Relaxed structures from a DFT study of H on O's site in a stack of monoclinic ZrO2(010) between TiN(001) electrodes with 5.5 more O per nm²

They can include metastable forms and reference structures, such as a clean host or a free molecule. Learned potentials proposed many of the starting structures, and made any amorphous part.

A periodic cell (HN60O123Ti60Zr56), relaxed in r2SCAN:
300
Lattice="10.6607 0 0 3.6445 10.1684 0 0.5174 -0.2549 30.6042" pbc="T T T"
Ti 5.844 7.711 0.015
Ti 8.297 9.284 0.01
N 11.263 2.249 0.116
N 11.962 6.404 0.143
Ti 9.874 6.658 0.072
N 6.123 9.85 0.116
N 8.94 0.426 0.203
N 4.84 1.319 0.151
N 7.218 3.038 0.162
N 3.059 3.897 0.2
N 5.416 5.628 0.194
N 7.848 7.242 0.233
N 3.686 8.147 0.195
N 10.231 8.948 0.229
N 9.573 4.697 0.253
Ti 11.332 2.154 2.147
N 0.369 0.087 2.228
Ti 8.983 0.502 2.208
N 6.888 0.925 2.201
Ti 4.803 1.353 2.187
N 2.742 1.767 2.2
N 9.268 2.593 2.199
Ti 7.212 3.023 2.223
N 5.124 3.472 2.173
Ti 3.045 3.835 2.232
N 11.662 4.293 2.171
N 7.505 5.145 2.225
N 3.374 6.029 2.187
N 9.908 6.823 2.217
N 5.767 7.724 2.196
Ti 3.694 8.197 2.221
N 12.286 8.542 2.197
N 8.155 9.392 2.167
Ti 6.063 9.889 2.186
Ti 9.586 4.672 2.261
Ti 5.429 5.587 2.262
Ti 11.979 6.419 2.253
Ti 7.841 7.253 2.276
Ti 10.233 8.985 2.268
N 4.814 1.343 4.32
Ti 2.745 1.757 4.334
N 11.346 2.186 4.323
Ti 9.283 2.599 4.346
N 7.207 3.036 4.329
Ti 5.124 3.455 4.329
N 3.062 3.882 4.333
Ti 11.672 4.279 4.306
Ti 7.512 5.142 4.349
N 5.445 5.592 4.341
Ti 3.376 6.012 4.308
N 11.973 6.417 4.337
Ti 9.903 6.832 4.346
Ti 5.758 7.726 4.322
N 3.692 8.137 4.348
N 10.215 8.966 4.347
Ti 8.145 9.406 4.288
N 6.075 9.828 4.324
Ti 0.357 0.095 4.381
N 8.956 0.502 4.351
Ti 6.892 0.924 4.353
N 9.593 4.713 4.353
N 7.831 7.274 4.358
Ti 12.287 8.558 4.358
Ti 4.804 1.309 6.444
Ti 7.235 3.028 6.428
Ti 3.053 3.886 6.448
Ti 9.604 4.679 6.444
Ti 5.43 5.623 6.428
Ti 11.997 6.395 6.425
Ti 7.812 7.31 6.437
Ti 10.183 8.986 6.436
N 0.343 0.083 6.516
Ti 8.951 0.543 6.465
N 6.887 0.924 6.49
N 2.757 1.762 6.451
Ti 11.352 2.206 6.488
N 9.286 2.605 6.495
N 5.146 3.466 6.453
N 11.67 4.301 6.502
N 7.521 5.159 6.467
N 3.378 6.013 6.491
N 9.898 6.833 6.491
N 5.751 7.717 6.492
Ti 3.699 8.111 6.453
N 12.28 8.559 6.5
N 8.137 9.395 6.456
Ti 6.082 9.825 6.479
N 4.861 1.414 8.416
N 3.129 3.845 8.441
N 5.472 5.573 8.428
N 11.963 6.474 8.421
N 5.975 9.831 8.439
N 11.398 2.169 8.476
N 7.223 3.035 8.515
N 9.571 4.692 8.47
N 7.854 7.284 8.513
N 10.186 8.952 8.471
N 8.925 0.556 8.61
Ti 5.153 3.48 8.573
Ti 9.928 6.744 8.639
N 3.67 8.115 8.585
Ti 0.319 0.154 8.72
Ti 6.895 0.975 8.671
Ti 7.463 5.17 8.718
Ti 12.248 8.5 8.671
Ti 5.719 7.761 8.795
Ti 11.753 4.261 8.949
Ti 3.347 6.006 8.91
Ti 2.893 1.639 9.02
Ti 9.321 2.702 9.038
Ti 8.277 9.214 9.04
O 3.711 0.392 10.283
O 2.087 5.166 10.333
O 5.093 3.4 10.54
O 10.664 3.563 10.474
O 7.465 5.078 10.547
O 10.145 6.259 10.515
O 6.095 8.131 10.54
O 10.735 0.554 10.636
O 6.789 0.828 10.608
O 4.324 6.116 10.589
O 12.008 8.593 10.575
O 2.476 2.504 10.688
O 8.936 8.616 10.758
O 8.548 2.53 10.95
Zr 8.78 0.293 11.476
Zr 3.528 4.416 11.538
Zr 9.132 4.658 11.547
Zr 6.413 2.511 11.849
Zr 11.53 2.164 11.941
Zr 10.588 7.613 11.962
Zr 7.853 9.787 11.981
Zr 5.233 7.221 12.123
O 4.887 1.296 12.83
O 9.093 6.285 12.845
O 3.655 6.074 12.937
O 10.044 1.101 12.985
O 2.159 0.97 13.145
O 2.263 3.586 13.072
O 10.338 3.638 13.1
O 4.976 3.698 13.143
O 7.664 3.72 13.098
O 12.053 8.887 13.053
O 7.465 1.125 13.165
O 4.16 8.596 13.155
O 6.742 8.608 13.184
O 11.637 6.336 13.307
O 9.403 8.823 13.257
O 6.394 6.178 13.394
Zr 3.577 2.29 14.13
Zr 13.306 7.409 14.075
Zr 8.927 2.342 14.162
Zr 8.043 7.307 14.227
Zr 6.225 4.556 14.604
Zr 11.573 4.642 14.559
Zr 5.351 9.626 14.582
Zr 10.755 9.715 14.627
O 3.453 0.591 15.328
O 8.733 0.66 15.401
O 2.52 5.729 15.371
O 7.891 5.666 15.422
O 2.137 3.208 15.687
O 4.796 3.176 15.697
O 7.459 3.184 15.718
O 10.144 3.243 15.669
O 3.903 8.302 15.679
O 6.568 8.294 15.749
O 9.249 8.295 15.737
O 11.907 8.322 15.703
O 0.768 0.633 15.987
O 5.234 5.675 16.038
O 10.558 5.707 16.015
O 6.113 0.63 16.064
Zr 3.526 4.624 16.749
Zr 8.904 4.575 16.796
Zr 8.028 9.674 16.785
Zr 13.37 9.686 16.761
Zr 11.527 2.321 17.19
Zr 6.135 2.358 17.169
Zr 5.319 7.39 17.21
Zr 10.658 7.397 17.204
O 9.779 1.245 17.94
O 3.603 6.316 17.928
O 4.566 1.198 18.014
O 8.959 6.29 17.951
O 7.607 3.551 18.279
O 2.291 3.696 18.254
O 4.95 3.707 18.328
O 10.301 3.71 18.334
O 4.107 8.791 18.328
O 6.777 8.769 18.276
O 12.092 8.805 18.262
O 9.443 8.783 18.353
O 1.828 1.211 18.618
H 7.166 1.175 18.661
O 6.282 6.285 18.661
O 11.609 6.327 18.676
Zr 3.513 2.312 19.389
Zr 8.904 2.32 19.43
Zr 7.991 7.375 19.388
Zr 13.338 7.402 19.38
Zr 6.218 4.589 19.843
Zr 11.569 4.613 19.828
Zr 5.373 9.678 19.828
Zr 10.695 9.592 19.866
O 8.728 0.579 20.49
O 7.956 5.642 20.523
O 2.636 5.675 20.524
O 3.421 0.597 20.556
O 2.124 3.21 20.933
O 4.786 3.201 20.871
O 10.12 3.208 20.867
O 3.933 8.291 20.873
O 6.597 8.276 20.932
O 9.269 8.263 20.885
O 11.924 8.276 20.937
O 7.46 3.185 20.952
O 0.732 0.62 21.223
O 6.101 0.6 21.204
O 5.299 5.662 21.297
O 10.618 5.663 21.298
Zr 3.568 4.585 22.009
Zr 8.895 4.584 22.031
Zr 8.027 9.663 21.997
Zr 13.375 9.683 21.996
Zr 6.184 2.31 22.441
Zr 11.515 2.328 22.438
Zr 5.338 7.384 22.459
Zr 10.658 7.375 22.459
O 4.498 1.199 23.139
O 3.613 6.303 23.149
O 9.796 1.221 23.168
O 8.929 6.309 23.151
O 2.306 3.706 23.49
O 4.979 3.686 23.544
O 7.648 3.695 23.535
O 10.309 3.709 23.528
O 4.08 8.778 23.512
O 6.756 8.759 23.472
O 9.423 8.774 23.528
O 12.088 8.779 23.46
O 1.828 1.209 23.786
O 7.159 1.238 23.852
O 6.259 6.288 23.924
O 11.626 6.294 23.882
Zr 3.521 2.292 24.592
Zr 7.958 7.365 24.628
Zr 13.301 7.366 24.604
Zr 8.884 2.323 24.655
Zr 5.305 9.719 25.028
Zr 10.668 9.705 24.987
Zr 6.269 4.556 25.115
Zr 11.601 4.612 25.1
O 3.333 0.598 25.73
O 7.92 5.706 25.826
O 8.638 0.686 25.865
O 2.617 5.676 25.876
O 3.843 8.297 26.047
O 4.83 3.123 26.075
O 2.191 3.157 26.135
O 10.212 3.269 26.052
O 9.198 8.279 26.09
O 11.883 8.374 26.084
O 6.49 8.326 26.173
O 5.875 0.534 26.337
O 11.244 0.673 26.303
O 7.521 3.223 26.294
O 10.571 5.832 26.409
O 5.198 5.6 26.465
Zr 7.889 9.641 27.233
Zr 3.619 4.407 27.302
Zr 9.086 4.668 27.291
Zr 13.313 9.671 27.256
Zr 5.119 7.331 27.54
Zr 6.21 2.107 27.572
Zr 10.587 7.645 27.613
Zr 11.569 2.247 27.653
O 4.432 1.135 28.372
O 4.206 8.925 28.459
O 10.033 3.31 28.583
O 2.065 3.784 28.63
O 12.263 8.383 28.638
O 2.091 0.799 28.663
O 7.445 0.957 28.686
O 10.21 0.976 28.695
O 5.273 3.516 28.699
O 3.901 5.991 28.668
O 9.152 8.791 28.668
O 7.767 4.829 28.768
O 10.138 6.157 28.817
O 6.587 7.632 28.787
Ti 0.76 -0.116 29.976
Ti 3.351 1.236 30.062
Ti 9.803 2.398 30.271
Ti 7.398 0.767 30.49
Ti 12.302 4.017 30.546
Ti 7.962 4.888 30.534
Ti 5.52 3.337 30.592
Ti 3.893 5.899 30.589
Ti 12.683 8.303 30.571

A periodic cell (HN60O123Ti60Zr56), relaxed in HSE06:
300
Lattice="10.6607 0 0 3.6445 10.1684 0 0.5174 -0.2549 30.6042" pbc="T T T"
Ti 4.979 3.643 0.018
Ti 3.362 6.175 0.015
Ti 8.304 9.228 0.026
N 11.188 2.298 0.147
Ti 9.863 6.652 0.095
Ti 5.819 7.695 0.056
N 6.144 9.852 0.121
N 8.925 0.421 0.211
N 4.843 1.318 0.171
N 7.202 3.053 0.192
N 3.045 3.927 0.222
N 5.394 5.637 0.21
N 11.951 6.411 0.164
N 3.668 8.157 0.216
N 10.221 8.947 0.241
N 9.55 4.704 0.269
N 7.845 7.245 0.253
N 0.361 0.093 2.237
Ti 8.958 0.516 2.214
N 6.871 0.939 2.205
Ti 4.804 1.352 2.194
N 2.729 1.77 2.206
Ti 11.292 2.154 2.152
N 9.244 2.607 2.211
N 5.104 3.484 2.177
N 11.649 4.304 2.17
N 7.486 5.158 2.237
N 3.359 6.048 2.189
N 9.899 6.826 2.225
N 5.75 7.735 2.204
Ti 3.679 8.24 2.231
N 12.277 8.55 2.2
N 8.14 9.395 2.167
Ti 6.064 9.92 2.206
Ti 7.209 3.024 2.253
Ti 3.003 3.809 2.261
Ti 9.595 4.674 2.301
Ti 5.391 5.598 2.303
Ti 11.972 6.431 2.284
Ti 7.84 7.264 2.314
Ti 10.216 8.999 2.299
N 8.939 0.511 4.345
N 4.796 1.352 4.327
Ti 2.728 1.755 4.339
N 11.335 2.192 4.318
N 7.186 3.05 4.329
Ti 5.103 3.474 4.323
N 3.053 3.889 4.333
Ti 11.668 4.273 4.307
Ti 7.483 5.158 4.345
Ti 3.376 6.027 4.303
N 11.957 6.42 4.339
Ti 9.884 6.845 4.345
Ti 5.755 7.728 4.319
N 3.677 8.146 4.348
Ti 8.149 9.404 4.287
N 6.058 9.834 4.332
Ti 0.322 0.106 4.386
Ti 6.891 0.931 4.361
Ti 9.265 2.6 4.353
N 9.576 4.721 4.352
N 5.434 5.604 4.353
N 7.82 7.28 4.372
Ti 12.263 8.576 4.356
N 10.204 8.972 4.359
Ti 8.916 0.562 6.44
N 2.743 1.767 6.426
Ti 7.227 3.043 6.398
N 5.133 3.485 6.444
Ti 3.023 3.885 6.415
Ti 9.616 4.684 6.398
Ti 5.399 5.648 6.403
Ti 12.001 6.393 6.394
Ti 7.806 7.32 6.424
Ti 3.688 8.113 6.436
Ti 10.152 8.982 6.424
N 0.315 0.099 6.5
N 6.865 0.941 6.501
Ti 4.794 1.309 6.454
Ti 11.325 2.222 6.459
N 9.266 2.611 6.494
N 11.66 4.303 6.501
N 7.511 5.159 6.463
N 3.366 6.025 6.484
N 9.898 6.826 6.484
N 5.732 7.735 6.505
N 12.272 8.562 6.501
N 8.121 9.405 6.463
Ti 6.088 9.832 6.486
N 4.84 1.487 8.397
N 11.368 2.179 8.448
N 3.12 3.844 8.413
N 5.449 5.598 8.423
N 11.963 6.46 8.416
N 5.893 9.884 8.43
N 7.203 3.049 8.5
N 9.578 4.694 8.453
N 7.878 7.263 8.508
N 10.19 8.923 8.461
N 8.895 0.58 8.584
Ti 5.11 3.522 8.55
Ti 9.964 6.65 8.627
N 3.652 8.113 8.562
Ti 0.285 0.208 8.681
Ti 6.908 1.055 8.654
Ti 7.457 5.153 8.696
Ti 12.249 8.477 8.655
Ti 5.65 7.743 8.771
Ti 11.762 4.229 8.923
Ti 3.334 5.99 8.899
Ti 2.929 1.563 9.033
Ti 9.313 2.72 9.009
Ti 8.364 9.079 9.05
O 3.789 0.283 10.221
O 2.104 5.09 10.316
O 5.085 3.432 10.539
O 10.657 3.549 10.458
O 7.501 5.076 10.512
O 10.178 6.233 10.519
O 6.06 8.097 10.496
O 10.696 0.572 10.605
O 6.772 0.853 10.587
O 4.282 6.14 10.602
O 12.003 8.613 10.554
O 2.47 2.389 10.665
O 8.983 8.556 10.775
O 8.528 2.544 10.934
Zr 8.76 0.315 11.448
Zr 9.144 4.651 11.538
Zr 3.545 4.45 11.557
Zr 6.409 2.525 11.834
Zr 11.525 2.154 11.918
Zr 10.612 7.593 11.961
Zr 7.917 9.776 11.962
Zr 5.239 7.237 12.117
O 4.862 1.309 12.792
O 9.112 6.288 12.838
O 10.017 1.121 12.941
O 3.684 6.084 12.95
O 12.062 8.874 13.049
O 2.278 3.587 13.055
O 10.346 3.637 13.098
O 4.988 3.696 13.149
O 7.664 3.716 13.09
O 2.116 1.002 13.197
O 7.457 1.128 13.155
O 4.187 8.587 13.182
O 6.771 8.629 13.156
O 11.665 6.33 13.318
O 9.428 8.82 13.252
O 6.406 6.196 13.392
Zr 3.575 2.288 14.125
Zr 8.928 2.342 14.148
Zr 13.321 7.407 14.087
Zr 8.056 7.307 14.214
Zr 6.236 4.568 14.596
Zr 11.587 4.637 14.556
Zr 5.375 9.63 14.592
Zr 10.78 9.713 14.621
O 3.477 0.586 15.32
O 8.754 0.654 15.382
O 2.531 5.723 15.372
O 7.907 5.668 15.408
O 2.141 3.214 15.684
O 4.8 3.185 15.695
O 7.459 3.199 15.711
O 10.145 3.243 15.664
O 3.915 8.308 15.692
O 6.582 8.298 15.745
O 9.263 8.296 15.731
O 11.921 8.33 15.708
O 0.783 0.625 16.001
O 5.244 5.673 16.041
O 10.57 5.698 16.017
O 6.133 0.626 16.064
Zr 3.54 4.626 16.749
Zr 8.917 4.577 16.786
Zr 8.053 9.674 16.78
Zr 13.385 9.69 16.762
Zr 11.535 2.316 17.19
Zr 6.138 2.359 17.155
Zr 5.333 7.386 17.21
Zr 10.669 7.389 17.204
O 9.793 1.242 17.939
O 3.626 6.312 17.934
O 4.577 1.2 18.002
O 8.977 6.286 17.95
O 2.308 3.683 18.25
O 7.622 3.534 18.271
O 4.967 3.695 18.332
O 10.315 3.698 18.333
O 4.127 8.778 18.333
O 6.799 8.757 18.272
O 12.113 8.79 18.263
O 9.465 8.77 18.354
O 1.84 1.212 18.623
H 7.178 1.169 18.662
O 6.301 6.281 18.661
O 11.631 6.321 18.672
Zr 3.522 2.303 19.386
Zr 8.913 2.313 19.426
Zr 8.001 7.364 19.385
Zr 13.35 7.393 19.378
Zr 6.227 4.588 19.846
Zr 11.58 4.612 19.827
Zr 5.387 9.678 19.828
Zr 10.708 9.587 19.871
O 8.736 0.575 20.49
O 7.955 5.639 20.528
O 2.634 5.672 20.53
O 3.431 0.591 20.551
O 2.126 3.215 20.932
O 4.788 3.206 20.872
O 10.12 3.209 20.864
O 3.938 8.295 20.873
O 6.603 8.283 20.935
O 9.276 8.265 20.882
O 11.93 8.279 20.94
O 7.46 3.188 20.952
O 0.742 0.612 21.226
O 6.107 0.592 21.206
O 5.298 5.66 21.294
O 10.617 5.656 21.292
Zr 3.576 4.583 22.008
Zr 8.904 4.576 22.027
Zr 8.043 9.662 21.997
Zr 13.393 9.681 21.996
Zr 6.188 2.299 22.444
Zr 11.523 2.318 22.44
Zr 5.347 7.378 22.46
Zr 10.67 7.362 22.457
O 4.506 1.196 23.138
O 9.811 1.217 23.165
O 3.631 6.296 23.152
O 8.95 6.297 23.152
O 2.316 3.693 23.487
O 7.657 3.681 23.535
O 10.318 3.693 23.527
O 6.781 8.737 23.475
O 4.104 8.768 23.514
O 9.448 8.76 23.518
O 12.112 8.759 23.459
O 4.989 3.669 23.551
O 1.835 1.206 23.793
O 7.174 1.227 23.845
O 6.275 6.281 23.924
O 11.638 6.289 23.887
Zr 3.519 2.289 24.593
Zr 8.885 2.313 24.648
Zr 7.975 7.341 24.619
Zr 13.314 7.351 24.605
Zr 5.328 9.714 25.035
Zr 10.7 9.693 24.978
Zr 6.268 4.557 25.125
Zr 11.595 4.61 25.108
O 3.348 0.594 25.721
O 8.66 0.672 25.848
O 7.919 5.696 25.827
O 2.609 5.67 25.875
O 3.863 8.286 26.044
O 4.809 3.131 26.087
O 2.177 3.163 26.142
O 10.193 3.269 26.051
O 9.236 8.265 26.068
O 11.904 8.369 26.087
O 6.517 8.33 26.199
O 5.906 0.529 26.329
O 11.272 0.658 26.315
O 7.5 3.22 26.304
O 10.568 5.809 26.431
O 5.197 5.595 26.476
Zr 7.957 9.619 27.181
Zr 13.339 9.655 27.239
Zr 3.605 4.419 27.317
Zr 9.079 4.656 27.302
Zr 6.174 2.114 27.576
Zr 5.124 7.319 27.561
Zr 10.609 7.634 27.628
Zr 11.565 2.246 27.663
O 4.43 1.069 28.377
O 4.217 8.933 28.463
O 10.043 3.315 28.593
O 2.061 3.788 28.643
O 12.262 8.405 28.645
O 2.052 0.862 28.728
O 7.398 1.015 28.723
O 10.193 0.961 28.675
O 5.24 3.491 28.72
O 3.901 5.991 28.678
O 9.149 8.75 28.656
O 7.8 4.827 28.803
O 10.174 6.169 28.845
O 6.544 7.576 28.84
Ti 0.693 -0.076 29.938
Ti 3.399 1.167 30.067
Ti 9.796 2.507 30.313
Ti 7.379 0.819 30.506
Ti 12.324 4.029 30.558
Ti 7.936 4.914 30.57
Ti 12.652 8.31 30.597
